Relaxed structures from a DFT study of C on Se's site in free-standing monolayer PdSe2 (pentagonal)

They can include metastable forms and reference structures, such as a clean host or a free molecule. Learned potentials proposed many of the starting structures, and made any amorphous part.

A slab (CPd24Se47, charge +2), relaxed in r2SCAN+rVV10:
72
Lattice="16.9274 11.692 0 -16.9274 11.692 0 0 0 18" pbc="T T F"
Se -14.124 10.118 8.065
Se -8.466 10.159 8.247
Se 4.42 18.906 8.217
Se -6.844 7.234 8.318
Se 4.396 7.226 8.35
Se 10.06 7.246 8.285
Se 8.432 10.161 8.301
Se 14.078 10.216 8.264
Se -12.565 13.089 8.268
Se -6.857 13.094 8.3
Se 4.403 13.08 8.341
Se 10.056 13.1 8.312
Se -8.481 16.006 8.281
Se 2.789 16.015 8.334
Se 8.462 16.004 8.307
Se -2.805 4.273 8.445
Se 2.775 4.286 8.351
Se -1.209 7.216 8.389
Se -2.819 10.168 8.36
Se 2.785 10.153 8.375
Se -1.202 13.105 8.373
Se -2.805 16.05 8.351
Se -1.206 19.029 8.396
Se -1.135 1.262 8.787
Pd -14.903 12.315 8.815
Pd -11.909 9.462 8.908
Pd -0.539 21.407 8.927
Pd 5.011 3.607 9.046
Pd -9.078 6.549 9.039
Pd 10.659 9.473 9.046
C -16.802 11.622 8.955
Pd -9.091 12.386 9.005
Pd 2.201 18.277 9.034
Pd -3.434 6.525 9.13
Pd 2.193 6.516 9.139
Pd 7.844 6.54 9.052
Pd -6.259 9.469 9.062
Pd -0.615 9.461 9.142
Pd 5.015 9.458 9.094
Pd -3.432 12.403 9.095
Pd 2.194 12.394 9.124
Pd 7.837 12.395 9.067
Pd -6.26 15.324 9.053
Pd 5.02 15.318 9.06
Pd 10.668 15.313 9.11
Pd -0.601 15.351 9.124
Pd -3.428 18.278 9.085
Pd -0.569 3.584 9.176
Pd 13.489 12.353 9.181
Se -11.332 11.671 9.701
Se 1.639 20.564 9.692
Se 1.623 2.807 9.841
Se 5.634 5.824 9.816
Se -9.708 8.79 9.752
Se -4.049 8.769 9.842
Se 7.244 8.769 9.827
Se -5.662 11.704 9.817
Se 5.628 11.689 9.832
Se 11.231 11.694 9.825
Se -9.69 14.608 9.786
Se -4.044 14.64 9.818
Se 7.24 14.63 9.828
Se -5.657 17.562 9.801
Se 5.621 17.557 9.764
Se -4.031 20.505 9.793
Se -4.058 2.908 9.935
Se -0.013 5.827 9.921
Se -5.669 5.857 9.865
Se 1.602 8.756 9.898
Se -0.021 11.702 9.9
Se 1.613 14.637 9.876
Se 0.008 17.603 9.871

A slab (CPd24Se47, charge +1, net moment 1 μB), relaxed in r2SCAN+rVV10:
72
Lattice="16.9274 11.692 0 -16.9274 11.692 0 0 0 18" pbc="T T F"
Se -14.119 10.121 8.077
Se 4.42 18.909 8.221
Se 2.78 4.282 8.346
Se -6.848 7.233 8.313
Se 4.399 7.224 8.336
Se 10.058 7.243 8.29
Se -8.464 10.16 8.26
Se -2.819 10.168 8.339
Se 2.792 10.154 8.347
Se 8.436 10.158 8.297
Se 14.081 10.21 8.261
Se -12.562 13.084 8.27
Se -6.861 13.091 8.305
Se 4.405 13.084 8.325
Se 10.053 13.097 8.303
Se -8.478 16.005 8.289
Se 2.794 16.018 8.327
Se 8.464 16.005 8.307
Se -2.805 16.05 8.346
Se -2.801 4.267 8.422
Se -1.212 7.216 8.362
Se -1.208 13.108 8.355
Se -1.206 19.029 8.401
Se -1.133 1.259 8.791
Pd -14.899 12.315 8.829
Pd -11.907 9.463 8.921
Pd -0.54 21.403 8.933
Pd 5.012 3.605 9.049
Pd -9.078 6.548 9.042
Pd 10.66 9.471 9.047
C -16.797 11.619 8.963
Pd -9.092 12.386 9.019
Pd 2.202 18.277 9.037
Pd -3.432 6.522 9.108
Pd 2.194 6.517 9.119
Pd 7.843 6.539 9.056
Pd -6.257 9.466 9.06
Pd -0.615 9.461 9.113
Pd 5.016 9.458 9.08
Pd -3.432 12.402 9.084
Pd 2.196 12.394 9.102
Pd 7.838 12.393 9.06
Pd -6.259 15.322 9.058
Pd -0.601 15.35 9.114
Pd 5.021 15.319 9.057
Pd 10.669 15.311 9.1
Pd -3.427 18.277 9.09
Pd -0.57 3.583 9.17
Pd 13.488 12.351 9.169
Se -11.329 11.673 9.719
Se 1.636 20.564 9.701
Se 1.62 2.812 9.843
Se 5.633 5.826 9.817
Se -9.709 8.786 9.76
Se -4.045 8.765 9.827
Se 7.239 8.768 9.825
Se -5.656 11.7 9.819
Se 5.628 11.69 9.822
Se 11.233 11.695 9.822
Se -9.694 14.608 9.796
Se -4.043 14.637 9.819
Se 7.237 14.626 9.822
Se -5.653 17.559 9.807
Se 5.622 17.557 9.771
Se -4.033 20.504 9.798
Se -4.057 2.907 9.923
Se -0.012 5.83 9.898
Se -5.662 5.853 9.856
Se 1.6 8.759 9.871
Se -0.016 11.699 9.873
Se 1.611 14.633 9.864
Se 0.013 17.596 9.871

A slab (CPd24Se47), relaxed in r2SCAN+rVV10:
72
Lattice="16.9274 11.692 0 -16.9274 11.692 0 0 0 18" pbc="T T F"
Se -14.112 10.132 8.076
Se 4.417 18.914 8.213
Se -6.852 7.23 8.31
Se 4.398 7.224 8.338
Se 10.057 7.238 8.294
Se -8.46 10.158 8.266
Se -2.818 10.165 8.332
Se 2.794 10.159 8.347
Se 8.437 10.157 8.302
Se 14.083 10.208 8.257
Se -12.559 13.084 8.255
Se -6.864 13.088 8.302
Se 4.404 13.087 8.319
Se 10.05 13.093 8.301
Se -8.474 16.005 8.296
Se -2.806 16.048 8.346
Se 2.797 16.025 8.327
Se 8.466 16.005 8.309
Se -2.798 4.261 8.407
Se 2.78 4.284 8.356
Se -1.213 7.22 8.364
Se -1.213 13.114 8.361
Se -1.212 19.033 8.411
Se -1.132 1.256 8.802
Pd -14.895 12.318 8.839
Pd -11.907 9.467 8.924
Pd -0.542 21.401 8.937
Pd -9.08 6.546 9.04
Pd 10.659 9.469 9.049
C -16.789 11.618 8.972
Pd -9.093 12.384 9.018
Pd 2.203 18.283 9.038
Pd 5.009 3.605 9.054
Pd -3.431 6.519 9.102
Pd 2.194 6.519 9.124
Pd 7.842 6.538 9.059
Pd -6.255 9.464 9.06
Pd -0.615 9.462 9.112
Pd 5.014 9.46 9.083
Pd -3.433 12.4 9.084
Pd 2.198 12.397 9.104
Pd 7.836 12.392 9.059
Pd -6.258 15.32 9.061
Pd 5.02 15.322 9.059
Pd 10.671 15.308 9.095
Pd -0.603 15.352 9.119
Pd -3.428 18.276 9.098
Pd -0.573 3.582 9.179
Pd 13.488 12.35 9.166
Se -11.329 11.68 9.728
Se 1.635 20.576 9.703
Se -5.657 5.847 9.849
Se 5.634 5.828 9.829
Se -9.714 8.781 9.758
Se -4.044 8.762 9.828
Se 7.235 8.765 9.825
Se -5.655 11.697 9.821
Se 5.627 11.694 9.828
Se 11.235 11.692 9.821
Se -9.7 14.602 9.792
Se -4.044 14.634 9.829
Se 7.233 14.623 9.818
Se -5.652 17.554 9.817
Se 5.62 17.564 9.778
Se -4.034 20.505 9.804
Se 1.615 2.815 9.855
Se -4.055 2.909 9.924
Se -0.01 5.831 9.898
Se 1.599 8.763 9.874
Se -0.013 11.7 9.869
Se 1.609 14.639 9.867
Se 0.018 17.598 9.871

A slab (CPd24Se47), relaxed in HSE06:
72
Lattice="17.0428 11.6918 0 -17.0428 11.6918 0 0 0 17" pbc="T T F"
Se -14.211 10.137 7.6
Se 4.427 18.918 7.717
Se -6.908 7.226 7.815
Se 4.415 7.223 7.842
Se 10.115 7.235 7.782
Se -8.512 10.156 7.765
Se -2.83 10.16 7.846
Se 8.505 10.156 7.791
Se 14.194 10.21 7.76
Se -12.669 13.081 7.779
Se -6.924 13.085 7.798
Se 4.42 13.085 7.82
Se 10.111 13.095 7.796
Se -8.527 16.002 7.789
Se -2.818 16.043 7.847
Se 2.822 16.023 7.831
Se 8.536 16.003 7.807
Se -2.808 4.258 7.935
Se 2.803 4.281 7.873
Se -1.236 7.217 7.882
Se 2.82 10.157 7.854
Se -1.234 13.109 7.869
Se -1.229 19.031 7.917
Pd -15 12.322 8.349
Se -1.133 1.244 8.375
Pd -11.995 9.471 8.411
Pd -0.549 21.391 8.435
Pd 5.039 3.606 8.54
Pd -9.145 6.547 8.514
Pd 7.895 6.539 8.528
Pd -6.302 9.465 8.54
Pd 10.732 9.47 8.512
C -16.907 11.621 8.479
Pd -9.158 12.385 8.494
Pd 7.891 12.393 8.528
Pd -6.304 15.321 8.532
Pd 5.052 15.324 8.533
Pd 2.212 18.281 8.526
Pd -3.458 6.519 8.601
Pd 2.208 6.523 8.614
Pd -0.622 9.463 8.605
Pd 5.048 9.462 8.56
Pd -3.461 12.401 8.567
Pd 2.21 12.398 8.589
Pd 10.743 15.308 8.582
Pd -0.611 15.351 8.603
Pd -3.452 18.276 8.573
Pd -0.576 3.58 8.688
Pd 13.587 12.349 8.657
Se -9.793 8.783 9.211
Se -11.394 11.684 9.195
Se -9.776 14.607 9.246
Se 5.665 17.568 9.227
Se 1.629 20.571 9.18
Se 1.617 2.829 9.34
Se 5.683 5.834 9.283
Se -5.692 5.852 9.319
Se -4.089 8.767 9.296
Se 1.599 8.769 9.34
Se 7.276 8.771 9.271
Se -5.69 11.702 9.276
Se -0.005 11.705 9.335
Se 5.677 11.699 9.278
Se 11.323 11.694 9.265
Se -4.086 14.639 9.284
Se 1.608 14.643 9.328
Se 7.272 14.626 9.267
Se -5.684 17.558 9.263
Se 0.02 17.599 9.335
Se -4.073 20.509 9.251
Se -4.096 2.908 9.4
Se -0.001 5.838 9.368

A slab (CPd24Se47, charge -1, net moment 1 μB), relaxed in r2SCAN+rVV10:
72
Lattice="16.9274 11.692 0 -16.9274 11.692 0 0 0 18" pbc="T T F"
Se -14.103 10.13 8.04
Se -2.818 4.301 8.247
Se -8.465 10.165 8.249
Se 14.102 10.196 8.175
Se 4.4 18.915 8.203
Se -1.127 1.273 8.292
Se -6.86 7.239 8.266
Se -2.81 10.178 8.349
Se -12.565 13.108 8.259
Se -6.863 13.104 8.325
Se 10.04 13.072 8.288
Se 8.447 16.001 8.273
Se 2.763 4.277 8.445
Se -1.192 7.244 8.358
Se 10.048 7.235 8.362
Se 8.434 10.151 8.371
Se -1.202 13.114 8.427
Se 4.396 13.072 8.399
Se -8.478 16.012 8.368
Se -2.798 16.043 8.391
Se 2.789 16.015 8.373
Se -1.211 19.013 8.396
Se 4.393 7.221 8.452
Se 2.792 10.153 8.461
C -16.815 11.629 8.818
Pd -14.904 12.315 8.776
Pd -11.906 9.467 8.903
Pd -0.547 21.391 8.873
Pd -0.611 3.556 9.041
Pd -9.083 6.548 9.007
Pd -3.426 6.534 9.032
Pd -6.259 9.467 9.035
Pd -9.093 12.383 9.023
Pd 13.531 12.371 9.012
Pd 10.669 15.299 9.018
Pd 4.997 3.601 9.125
Pd 7.838 6.536 9.148
Pd 10.67 9.475 9.083
Pd -3.432 12.403 9.117
Pd 7.838 12.392 9.102
Pd -6.255 15.325 9.112
Pd 5.018 15.319 9.088
Pd -3.424 18.277 9.113
Pd 2.194 18.287 9.051
Pd 2.178 6.51 9.211
Pd -0.621 9.471 9.16
Pd 5.012 9.458 9.191
Pd 2.194 12.396 9.201
Pd -0.598 15.354 9.177
Se -9.709 8.78 9.74
Se -11.334 11.676 9.708
Se 1.622 20.594 9.668
Se 1.514 2.744 9.828
Se -4.018 2.922 9.765
Se -5.644 5.835 9.769
Se -4.054 8.756 9.81
Se -5.658 11.689 9.824
Se 11.295 11.708 9.786
Se -9.706 14.583 9.838
Se 7.245 14.638 9.822
Se 5.622 17.572 9.762
Se -3.997 20.531 9.776
Se -0.048 5.792 9.877
Se 5.632 5.818 9.931
Se 7.239 8.765 9.91
Se 5.638 11.7 9.913
Se -4.043 14.633 9.872
Se 1.61 14.647 9.935
Se -5.64 17.559 9.869
Se 0.01 17.613 9.895
Se 1.568 8.745 9.96
Se -0.023 11.7 9.951

A slab (CPd24Se47, charge -1, net moment 1 μB), relaxed in HSE06:
72
Lattice="17.0428 11.6918 0 -17.0428 11.6918 0 0 0 17" pbc="T T F"
Se -14.199 10.124 7.577
Se 14.221 10.203 7.68
Se 4.415 18.917 7.745
Se -1.127 1.263 7.8
Se -2.837 4.301 7.774
Se -6.919 7.236 7.815
Se -8.515 10.16 7.795
Se -12.666 13.101 7.796
Se 10.103 13.072 7.814
Se 8.515 16.001 7.816
Se -1.216 7.24 7.878
Se 10.108 7.233 7.868
Se -2.828 10.174 7.886
Se 8.506 10.154 7.882
Se -6.921 13.098 7.86
Se 4.418 13.074 7.921
Se -8.527 16.007 7.884
Se -2.81 16.04 7.915
Se 2.822 16.013 7.9
Se -1.231 19.009 7.917
Se 2.788 4.269 7.952
Se 4.416 7.22 7.954
Se 2.822 10.152 7.967
Se -1.226 13.109 7.951
Pd -15.01 12.312 8.288
Pd -11.993 9.471 8.423
C -16.933 11.632 8.359
Pd -0.552 21.384 8.384
Pd -0.623 3.554 8.537
Pd -9.148 6.549 8.531
Pd -3.451 6.534 8.545
Pd -9.157 12.383 8.537
Pd 13.634 12.374 8.505
Pd 10.742 15.299 8.533
Pd 5.028 3.601 8.619
Pd 7.892 6.538 8.631
Pd -6.304 9.467 8.562
Pd 10.748 9.477 8.562
Pd -3.459 12.403 8.628
Pd 7.895 12.393 8.601
Pd -6.299 15.327 8.613
Pd 5.053 15.32 8.597
Pd -3.447 18.279 8.606
Pd 2.205 18.284 8.562
Pd 2.195 6.511 8.688
Pd -0.627 9.469 8.656
Pd 5.049 9.459 8.672
Pd 2.209 12.395 8.692
Pd -0.605 15.351 8.677
Se -4.057 2.924 9.25
Se -9.791 8.783 9.24
Se -11.402 11.684 9.204
Se -4.029 20.542 9.231
Se 1.618 20.587 9.162
Se 1.509 2.756 9.292
Se -5.67 5.835 9.267
Se -0.031 5.799 9.345
Se -4.091 8.759 9.309
Se -5.688 11.695 9.319
Se 11.389 11.706 9.256
Se -9.785 14.591 9.313
Se 7.283 14.637 9.311
Se -5.672 17.566 9.338
Se 5.665 17.575 9.255
Se 5.68 5.826 9.39
Se 1.572 8.748 9.418
Se 7.281 8.77 9.37
Se -0.011 11.701 9.423
Se 5.687 11.7 9.38
Se -4.081 14.64 9.354
Se 1.609 14.647 9.41
Se 0.01 17.612 9.374

A slab (CPd24Se47, charge -2), relaxed in r2SCAN+rVV10:
72
Lattice="16.9274 11.692 0 -16.9274 11.692 0 0 0 18" pbc="T T F"
Se -14.086 10.131 8.023
Se 14.112 10.168 8.041
Se -1.112 1.274 8.233
Se -2.803 4.306 8.201
Se -8.471 10.153 8.244
Se -12.546 13.124 8.165
Se 10.012 13.07 8.214
Se 4.412 18.91 8.185
Se -6.867 7.237 8.261
Se 10.033 7.223 8.294
Se 8.404 10.147 8.313
Se -2.806 10.179 8.348
Se -6.861 13.091 8.307
Se -8.476 16.006 8.336
Se 8.431 16.006 8.26
Se -1.207 19.009 8.347
Se 4.405 7.228 8.42
Se -1.191 7.272 8.35
Se -1.195 13.112 8.437
Se 4.401 13.071 8.403
Se -2.789 16.032 8.371
Se 2.791 16.019 8.388
Se 2.755 4.284 8.463
Se 2.787 10.162 8.472
C -16.794 11.627 8.617
Pd -14.914 12.329 8.708
Pd -0.527 21.412 8.779
Pd -11.904 9.459 8.893
Pd 13.532 12.356 8.885
Pd -0.588 3.556 8.99
Pd -9.085 6.548 9.012
Pd -3.421 6.536 9.005
Pd -6.265 9.465 9.03
Pd 10.645 9.469 9.002
Pd -9.096 12.377 8.992
Pd 10.661 15.281 8.962
Pd -3.424 18.276 9.048
Pd 2.195 18.3 9.04
Pd 4.993 3.599 9.087
Pd 7.833 6.529 9.106
Pd -3.432 12.405 9.114
Pd 7.826 12.386 9.066
Pd -6.253 15.316 9.078
Pd 5.018 15.318 9.092
Pd 2.187 6.529 9.206
Pd -0.618 9.488 9.168
Pd 5.006 9.457 9.186
Pd 2.193 12.403 9.217
Pd -0.587 15.356 9.169
Se 1.619 20.61 9.646
Se -4.007 2.902 9.678
Se -5.635 5.815 9.726
Se -11.353 11.693 9.653
Se 11.292 11.698 9.672
Se -3.994 20.545 9.665
Se 1.522 2.725 9.836
Se -0.033 5.789 9.828
Se -9.705 8.784 9.752
Se -4.053 8.751 9.798
Se -5.66 11.687 9.811
Se -9.71 14.577 9.798
Se 7.246 14.63 9.807
Se -5.641 17.562 9.799
Se 5.618 17.573 9.762
Se 5.629 5.818 9.903
Se 7.242 8.761 9.872
Se 5.638 11.699 9.923
Se -4.041 14.641 9.86
Se 0.008 17.623 9.856
Se 1.572 8.752 9.977
Se -0.02 11.709 9.964
Se 1.617 14.653 9.954

A slab (CPd24Se47, charge -2, net moment 2 μB), relaxed in r2SCAN+rVV10:
72
Lattice="16.9274 11.692 0 -16.9274 11.692 0 0 0 18" pbc="T T F"
Se -1.493 1.205 7.814
Se -12.022 13.202 7.997
Se -2.871 4.33 8.078
Se -6.891 7.277 8.229
Se 13.899 10.077 8.21
Se 8.358 16.023 8.21
Se -8.413 10.217 8.302
Se 9.949 13.034 8.27
Se 2.91 3.99 8.419
Se 4.28 19.102 8.36
Se -1.14 7.105 8.539
Se 8.366 10.117 8.476
Se -14.075 10.615 8.454
Se -6.723 13.118 8.452
Se 4.318 13.094 8.484
Se -8.385 16.019 8.53
Se 4.408 7.136 8.559
Se 10.062 7.226 8.552
Se -2.743 10.136 8.561
Se 2.74 10.087 8.607
Se 2.705 16.105 8.573
Se -1.261 19.05 8.603
Se -1.151 13.094 8.721
Se -2.78 16.051 8.659
Pd 13.3 12.339 8.839
Pd -0.806 3.271 8.879
C 16.492 11.787 8.944
Pd -14.269 13.13 8.85
Pd 10.585 15.297 8.904
Pd -3.433 6.487 9.049
Pd -9.122 6.585 8.963
Pd -0.728 21.471 8.974
Pd -6.235 9.453 9.098
Pd -11.903 9.622 9.082
Pd 7.761 12.388 9.122
Pd 4.954 15.369 9.131
Pd 5.197 3.599 9.164
Pd 2.217 6.281 9.231
Pd -8.938 12.416 9.174
Pd 2.12 18.422 9.247
Pd 7.853 6.529 9.31
Pd 4.969 9.413 9.291
Pd 10.59 9.482 9.253
Pd -6.178 15.327 9.306
Pd -0.58 9.338 9.372
Pd -3.376 12.362 9.354
Pd 2.18 12.359 9.378
Pd -0.581 15.368 9.448
Pd -3.457 18.289 9.365
Se -4.097 2.922 9.571
Se -5.694 5.804 9.674
Se -9.695 8.811 9.749
Se -11.211 11.815 9.772
Se 7.191 14.661 9.793
Se 5.593 17.638 9.754
Se 1.497 20.809 9.79
Se 0.026 5.42 9.854
Se -4.061 8.68 9.917
Se 11.165 11.753 9.883
Se 0.509 1.433 9.97
Se 7.19 8.75 10.045
Se -5.619 11.646 9.975
Se 5.581 11.697 9.968
Se -4.083 20.554 9.975
Se 5.641 5.794 10.094
Se 1.605 8.542 10.069
Se -9.544 14.614 10.05
Se -3.999 14.602 10.123
Se -5.657 17.562 10.112
Se -0.021 17.692 10.136
Se 0.02 11.589 10.186
Se 1.636 14.645 10.151

A slab (CPd24Se47, charge -2), relaxed in HSE06:
72
Lattice="17.0428 11.6918 0 -17.0428 11.6918 0 0 0 17" pbc="T T F"
Se 14.231 10.163 7.545
Se -14.181 10.127 7.578
Se -1.109 1.263 7.748
Se -2.815 4.303 7.735
Se -12.643 13.124 7.722
Se 10.068 13.068 7.718
Se 4.42 18.919 7.731
Se -6.924 7.236 7.784
Se 10.088 7.211 7.809
Se 8.471 10.146 7.826
Se -8.521 10.152 7.774
Se -6.921 13.091 7.836
Se 8.496 16.006 7.771
Se -1.211 7.271 7.884
Se -2.822 10.177 7.881
Se 4.418 13.071 7.927
Se -8.529 16.001 7.866
Se -2.801 16.031 7.903
Se 2.819 16.019 7.914
Se -1.23 19.005 7.885
Se 2.78 4.271 8.021
Se 4.43 7.224 7.956
Se 2.817 10.158 7.999
Se -1.22 13.111 7.967
C -16.907 11.627 8.112
Pd -15.025 12.329 8.234
Pd -0.525 21.41 8.299
Pd -11.988 9.466 8.418
Pd 13.636 12.354 8.373
Pd -0.593 3.552 8.505
Pd -9.148 6.549 8.511
Pd -3.445 6.535 8.513
Pd -6.31 9.465 8.535
Pd 10.716 9.463 8.485
Pd -9.158 12.378 8.506
Pd 10.729 15.278 8.451
Pd 5.028 3.6 8.619
Pd 7.886 6.528 8.611
Pd -3.46 12.406 8.623
Pd 7.88 12.388 8.555
Pd -6.3 15.319 8.587
Pd 5.051 15.32 8.592
Pd -3.451 18.278 8.553
Pd 2.202 18.295 8.559
Pd 2.203 6.532 8.718
Pd -0.627 9.491 8.673
Pd 5.044 9.458 8.687
Pd 2.209 12.404 8.718
Pd -0.597 15.355 8.678
Se 11.376 11.694 9.123
Se -4.029 20.557 9.123
Se -4.053 2.9 9.154
Se -5.667 5.813 9.2
Se -9.779 8.784 9.235
Se -11.414 11.701 9.159
Se 5.667 17.576 9.243
Se 1.617 20.602 9.157
Se 1.517 2.729 9.346
Se -0.019 5.801 9.314
Se -4.097 8.754 9.283
Se 7.285 8.768 9.346
Se -5.692 11.69 9.294
Se -9.781 14.581 9.292
Se -4.083 14.645 9.342
Se 7.286 14.634 9.275
Se -5.677 17.566 9.28
Se 0.008 17.62 9.35
Se 5.681 5.826 9.401
Se -0.009 11.715 9.446
Se 5.689 11.703 9.393
Se 1.614 14.656 9.429
Se 1.57 8.758 9.455

A slab (CPd24Se47), relaxed in rev-vdW-DF2:
72
Lattice="17.0348 11.7633 0 -17.0348 11.7633 0 0 0 18" pbc="T T F"
Se -14.201 10.197 8.065
Se -8.512 10.225 8.248
Se 14.172 10.275 8.245
Se -12.65 13.168 8.243
Se 4.437 19.034 8.198
Se 2.797 4.315 8.348
Se -6.899 7.278 8.295
Se 4.417 7.272 8.331
Se 10.115 7.286 8.278
Se -2.833 10.232 8.327
Se 2.811 10.225 8.343
Se 8.491 10.223 8.286
Se -6.913 13.172 8.285
Se 4.424 13.17 8.309
Se 10.108 13.178 8.285
Se -8.527 16.107 8.279
Se 2.814 16.127 8.315
Se 8.522 16.106 8.293
Se -2.821 16.152 8.335
Se -2.813 4.294 8.401
Se -1.226 7.269 8.362
Se -1.225 13.199 8.356
Se -1.225 19.159 8.403
Se -1.14 1.265 8.793
Pd -14.997 12.393 8.838
Pd -11.985 9.525 8.919
Pd -0.548 21.539 8.937
Pd -9.139 6.587 9.033
Pd 10.724 9.528 9.044
C -16.893 11.687 8.97
Pd -9.153 12.461 9.011
Pd 2.214 18.396 9.038
Pd 5.037 3.628 9.053
Pd -3.455 6.56 9.108
Pd 2.205 6.558 9.132
Pd 7.889 6.579 9.055
Pd -6.297 9.523 9.056
Pd -0.621 9.521 9.122
Pd 5.043 9.518 9.085
Pd -3.458 12.478 9.085
Pd 2.209 12.474 9.11
Pd 7.884 12.468 9.054
Pd -6.3 15.415 9.054
Pd -0.608 15.448 9.123
Pd 5.049 15.416 9.055
Pd 10.737 15.402 9.092
Pd -3.452 18.39 9.098
Pd -0.578 3.605 9.184
Pd 13.57 12.426 9.167
Se -11.399 11.748 9.733
Se 1.64 20.699 9.713
Se 5.672 5.86 9.838
Se -9.782 8.832 9.761
Se -4.079 8.814 9.842
Se 7.276 8.816 9.833
Se -5.691 11.767 9.828
Se 5.665 11.764 9.837
Se 11.305 11.762 9.828
Se -9.767 14.688 9.798
Se -4.077 14.723 9.837
Se 7.273 14.71 9.824
Se -5.688 17.659 9.823
Se 5.657 17.669 9.782
Se -4.068 20.629 9.814
Se 1.62 2.826 9.868
Se -4.088 2.923 9.935
Se -5.694 5.88 9.86
Se -0.01 5.863 9.918
Se 1.603 8.814 9.894
Se -0.012 11.77 9.888
Se 1.614 14.727 9.881
Se 0.019 17.704 9.882

A slab (CPd24Se47, charge -1, net moment 1 μB), relaxed in rev-vdW-DF2:
72
Lattice="17.0348 11.7633 0 -17.0348 11.7633 0 0 0 18" pbc="T T F"
Se -14.189 10.192 8.038
Se -8.517 10.228 8.244
Se 14.194 10.256 8.161
Se -12.652 13.188 8.233
Se 4.425 19.032 8.197
Se -1.13 1.278 8.337
Se -2.824 4.328 8.255
Se -6.909 7.286 8.266
Se -1.207 7.297 8.348
Se 10.105 7.282 8.333
Se -2.826 10.245 8.336
Se 8.486 10.217 8.342
Se -6.913 13.183 8.31
Se 10.093 13.16 8.268
Se -8.529 16.111 8.342
Se 8.501 16.105 8.267
Se 2.782 4.307 8.424
Se 4.415 7.27 8.42
Se 2.81 10.223 8.437
Se -1.214 13.2 8.411
Se 4.42 13.158 8.381
Se -2.811 16.147 8.369
Se 2.81 16.12 8.36
Se -1.219 19.139 8.384
C -16.91 11.696 8.795
Pd -15.004 12.389 8.775
Pd -11.981 9.522 8.91
Pd -0.544 21.534 8.874
Pd -9.142 6.589 9.018
Pd -3.448 6.574 9.04
Pd -6.3 9.525 9.041
Pd 13.611 12.44 9.013
Pd -9.154 12.458 9.021
Pd 10.733 15.393 9.021
Pd -0.603 3.582 9.055
Pd 5.026 3.622 9.108
Pd 7.884 6.574 9.128
Pd 10.731 9.531 9.069
Pd -3.455 12.481 9.112
Pd 7.883 12.466 9.092
Pd -6.295 15.417 9.098
Pd 5.048 15.413 9.088
Pd -3.445 18.391 9.102
Pd 2.207 18.401 9.055
Pd 2.193 6.553 9.2
Pd -0.626 9.534 9.156
Pd 5.04 9.516 9.175
Pd 2.206 12.475 9.193
Pd -0.603 15.451 9.171
Se -11.407 11.747 9.716
Se 1.628 20.717 9.69
Se 1.539 2.762 9.849
Se -4.052 2.931 9.782
Se -5.676 5.867 9.788
Se -9.776 8.832 9.761
Se -4.083 8.808 9.822
Se -5.69 11.759 9.833
Se 11.361 11.774 9.781
Se -9.775 14.671 9.836
Se 7.284 14.72 9.832
Se 5.659 17.675 9.78
Se -4.032 20.652 9.782
Se -0.04 5.83 9.888
Se 5.668 5.851 9.921
Se 7.278 8.814 9.902
Se 5.674 11.766 9.916
Se -4.072 14.723 9.873
Se 1.615 14.735 9.942
Se -5.673 17.662 9.859
Se 0.011 17.719 9.904
Se 1.575 8.797 9.962
Se -0.019 11.772 9.957

A slab (CPd24Se47, charge -2), relaxed in rev-vdW-DF2:
72
Lattice="17.0348 11.7633 0 -17.0348 11.7633 0 0 0 18" pbc="T T F"
Se -14.17 10.196 8.015
Se 14.212 10.239 8.035
Se -12.638 13.209 8.147
Se -1.114 1.282 8.231
Se -2.81 4.337 8.195
Se -6.915 7.286 8.245
Se -8.523 10.219 8.227
Se 10.068 13.158 8.192
Se 8.484 16.109 8.242
Se 4.433 19.03 8.177
Se -1.203 7.325 8.336
Se 10.092 7.271 8.278
Se -2.82 10.248 8.331
Se 8.462 10.215 8.297
Se -6.909 13.176 8.29
Se -8.525 16.109 8.321
Se -1.215 19.135 8.337
Se 2.774 4.317 8.443
Se 4.427 7.279 8.412
Se -1.205 13.198 8.426
Se 4.423 13.155 8.4
Se -2.8 16.137 8.356
Se 2.812 16.121 8.377
Se 2.809 10.232 8.462
C -16.892 11.694 8.626
Pd -15.007 12.405 8.703
Pd -0.525 21.546 8.785
Pd -11.975 9.517 8.893
Pd 13.619 12.434 8.883
Pd -0.587 3.578 8.993
Pd -9.143 6.59 9.009
Pd -3.443 6.577 9.001
Pd -6.305 9.524 9.022
Pd 10.714 9.527 8.995
Pd -9.154 12.454 8.986
Pd 10.725 15.379 8.954
Pd -3.444 18.391 9.045
Pd 2.207 18.412 9.044
Pd 5.023 3.624 9.08
Pd 7.882 6.57 9.103
Pd -3.454 12.483 9.111
Pd 7.876 12.463 9.061
Pd -6.291 15.41 9.072
Pd 5.05 15.413 9.093
Pd 2.201 6.568 9.205
Pd -0.624 9.55 9.166
Pd 5.038 9.517 9.187
Pd 2.206 12.481 9.223
Pd -0.591 15.452 9.17
Se -4.043 2.916 9.683
Se -5.668 5.848 9.733
Se -11.421 11.762 9.657
Se 11.367 11.77 9.669
Se -4.024 20.669 9.677
Se 1.625 20.732 9.66
Se 1.532 2.74 9.843
Se -0.03 5.82 9.84
Se -9.767 8.836 9.763
Se -4.085 8.803 9.8
Se -5.692 11.757 9.816
Se -9.778 14.663 9.803
Se 7.289 14.716 9.815
Se -5.672 17.666 9.803
Se 5.659 17.679 9.773
Se 5.669 5.85 9.912
Se 7.284 8.812 9.878
Se 5.683 11.768 9.938
Se -4.071 14.73 9.865
Se 0.009 17.73 9.87
Se 1.574 8.799 9.985
Se -0.019 11.778 9.978
Se 1.621 14.741 9.966
